Relaxed structures: Fm-3m Co2FeAl(110) on R-3m LiPb(01-12)

3 cells of Co2FeAl(110) on 4 of LiPb(01-12), with [1-1-2] along [01-1-1]; the film is strained by +1.9% and +1.8% in the plane and −2.0% along its normal. The learned potential PET-MAD placed the film on the substrate, for up to three pairs of terminations. DFT then relaxed up to 6 Å on each side of the interface, with the rest of the substrate held and the rest of the film rigid, and the same atoms of each slab alone.

The interface (18 Al, 36 Co, 18 Fe, 20 Li and 20 Pb atoms), relaxed in r2SCAN+rVV10:
112
Lattice="7.0423 0 0 0 9.9459 0 0 0 35.84" pbc="T T F"
Li 0.016 0.011 6.881
Li 3.537 0.011 6.881
Pb 1.773 2.499 6.883
Pb 5.294 2.499 6.883
Li 0.016 4.984 6.881
Li 3.537 4.984 6.881
Pb 1.773 7.472 6.883
Pb 5.294 7.472 6.883
Pb 1.777 0.014 9.327
Pb 5.298 0.014 9.327
Pb 1.777 4.987 9.327
Pb 5.298 4.987 9.327
Li 0.019 2.501 9.411
Li 3.54 2.501 9.411
Li 0.019 7.474 9.411
Li 3.54 7.474 9.411
Li 0.019 0 11.855
Li 3.54 0 11.855
Pb 1.78 2.486 11.855
Pb 5.301 2.486 11.855
Li 0.019 4.973 11.855
Li 3.54 4.973 11.855
Pb 1.78 7.459 11.855
Pb 5.301 7.459 11.855
Pb 1.809 0.012 14.357
Pb 5.313 0.007 14.401
Li 0.018 2.489 14.36
Li 3.544 2.487 14.424
Pb 1.772 4.968 14.392
Pb 5.272 4.967 14.361
Li 0.022 7.461 14.397
Li 3.54 7.462 14.353
Li 3.529 0.019 16.938
Pb 5.41 2.415 16.911
Pb 1.673 2.55 16.909
Li 3.541 4.957 16.934
Li 6.874 5.04 16.872
Pb 1.777 7.35 16.881
Pb 5.312 7.563 16.875
Li 0.238 9.856 16.884
Co 4.68 1.61 19.349
Co 2.356 3.396 19.348
Co 4.683 6.612 19.317
Co 2.356 8.341 19.316
Co 6.995 0.036 19.405
Al 2.307 0.864 19.372
Fe 7.041 2.51 19.37
Al 4.73 4.138 19.373
Co 0.035 4.979 19.408
Fe 2.337 5.837 19.404
Al 7.042 7.481 19.368
Fe 4.702 9.112 19.405
Co 3.516 0.014 21.318
Co 1.161 1.689 21.326
Fe 3.518 2.504 21.312
Co 5.877 3.32 21.327
Al 1.182 4.159 21.349
Co 3.52 4.993 21.318
Fe 5.867 5.816 21.313
Co 1.177 6.657 21.326
Al 3.518 7.477 21.316
Co 5.859 8.298 21.328
Fe 1.168 9.139 21.312
Al 5.854 0.85 21.35
Co 7.04 0.017 23.305
Al 2.343 0.845 23.308
Co 4.686 1.675 23.309
Fe 7.039 2.504 23.317
Co 2.35 3.332 23.309
Al 4.693 4.163 23.309
Co 7.038 4.991 23.305
Fe 2.347 5.821 23.311
Co 4.691 6.648 23.303
Al 7.04 7.477 23.313
Co 2.345 8.306 23.303
Fe 4.689 9.132 23.312
Co 3.518 0.017 25.286
Al 5.865 0.846 25.286
Co 1.171 1.675 25.286
Fe 3.518 2.503 25.286
Co 5.865 3.332 25.286
Al 1.171 4.161 25.286
Co 3.518 4.99 25.286
Fe 5.865 5.819 25.286
Co 1.171 6.648 25.286
Al 3.518 7.476 25.286
Co 5.865 8.305 25.286
Fe 1.171 9.134 25.286
Co 7.039 0.017 27.242
Al 2.344 0.846 27.242
Co 4.692 1.675 27.242
Fe 7.039 2.503 27.242
Co 2.344 3.332 27.242
Al 4.692 4.161 27.242
Co 7.039 4.99 27.242
Fe 2.344 5.819 27.242
Co 4.692 6.648 27.242
Al 7.039 7.476 27.242
Co 2.344 8.305 27.242
Fe 4.692 9.134 27.242
Co 3.518 0.017 29.198
Al 5.865 0.846 29.198
Co 1.171 1.675 29.198
Fe 3.518 2.503 29.198
Co 5.865 3.332 29.198
Al 1.171 4.161 29.198
Co 3.518 4.99 29.198
Fe 5.865 5.819 29.198
Co 1.171 6.648 29.198
Al 3.518 7.476 29.198
Co 5.865 8.305 29.198
Fe 1.171 9.134 29.198

The strained slab of Fm-3m Co2FeAl(110) alone (18 Al, 36 Co and 18 Fe atoms), relaxed in r2SCAN+rVV10:
72
Lattice="7.0423 0 0 0 9.9459 0 0 0 23.04" pbc="T T F"
Al 2.343 0.836 6.527
Al 4.69 4.151 6.527
Al 7.038 7.466 6.527
Co 7.034 0.012 6.567
Co 4.694 1.659 6.567
Co 2.339 3.327 6.567
Co -0.001 4.975 6.567
Co 4.686 6.642 6.567
Co 2.347 8.29 6.567
Fe 7.038 2.493 6.665
Fe 2.343 5.809 6.665
Fe 4.69 9.124 6.665
Co 3.515 0.01 8.541
Co 1.17 1.661 8.541
Fe 3.517 2.493 8.523
Co 5.863 3.326 8.541
Co 3.518 4.976 8.541
Fe 5.864 5.808 8.523
Co 1.168 6.641 8.541
Co 5.865 8.291 8.541
Fe 1.169 9.124 8.523
Al 5.864 0.836 8.553
Al 1.169 4.151 8.553
Al 3.517 7.466 8.553
Co 7.041 0.007 10.519
Al 2.343 0.836 10.527
Co 4.687 1.664 10.519
Fe 7.038 2.493 10.525
Co 2.346 3.322 10.519
Al 4.69 4.151 10.527
Co 7.034 4.98 10.519
Fe 2.343 5.808 10.525
Co 4.694 6.637 10.519
Al 7.038 7.466 10.527
Co 2.339 8.295 10.519
Fe 4.69 9.124 10.525
Co 3.517 0.007 12.498
Al 5.864 0.836 12.498
Co 1.169 1.664 12.498
Fe 3.517 2.493 12.498
Co 5.864 3.322 12.498
Al 1.169 4.151 12.498
Co 3.517 4.98 12.498
Fe 5.864 5.808 12.498
Co 1.169 6.637 12.498
Al 3.517 7.466 12.498
Co 5.864 8.295 12.498
Fe 1.169 9.124 12.498
Co 7.038 0.007 14.453
Al 2.343 0.836 14.453
Co 4.69 1.664 14.453
Fe 7.038 2.493 14.453
Co 2.343 3.322 14.453
Al 4.69 4.151 14.453
Co 7.038 4.98 14.453
Fe 2.343 5.808 14.453
Co 4.69 6.637 14.453
Al 7.038 7.466 14.453
Co 2.343 8.295 14.453
Fe 4.69 9.124 14.453
Co 3.517 0.007 16.409
Al 5.864 0.836 16.409
Co 1.169 1.664 16.409
Fe 3.517 2.493 16.409
Co 5.864 3.322 16.409
Al 1.169 4.151 16.409
Co 3.517 4.98 16.409
Fe 5.864 5.808 16.409
Co 1.169 6.637 16.409
Al 3.517 7.466 16.409
Co 5.864 8.295 16.409
Fe 1.169 9.124 16.409
